Relaxed point defects in La3Pd4 (R-3)

Each is one defect in a periodic cell, named by the atoms that it adds and removes. Nearby atoms may have rearranged, and its site needn't be the most stable one. Unless it was free, the lattice is the bulk crystal's, which may come from another functional.

One interstitial H atom (HLa6Pd8), relaxed in r2SCAN with the lattice free:
15
Lattice="0.0578 0.0848 5.8278 0.0374 -7.9569 13.4832 6.8305 -4.1906 -13.5882" pbc="T T T"
Pd 6.809 -4.251 -10.669
Pd 6.867 -4.213 -7.735
La 4.339 -3.576 -3.268
Pd 5.796 -8.751 -1.701
H 3.102 -4.655 -1.097
La 5.152 -6.142 -0.576
Pd 3.523 -3.165 -0.173
La 6.057 -9.603 1.321
Pd 4.624 -6.743 2.19
Pd 2.293 -5.442 3.351
La 0.944 -2.538 4.424
Pd 3.505 -8.717 6.06
La 1.684 -6.065 6.25
Pd 1.196 -3.314 7.432
La 2.618 -8.493 9.089
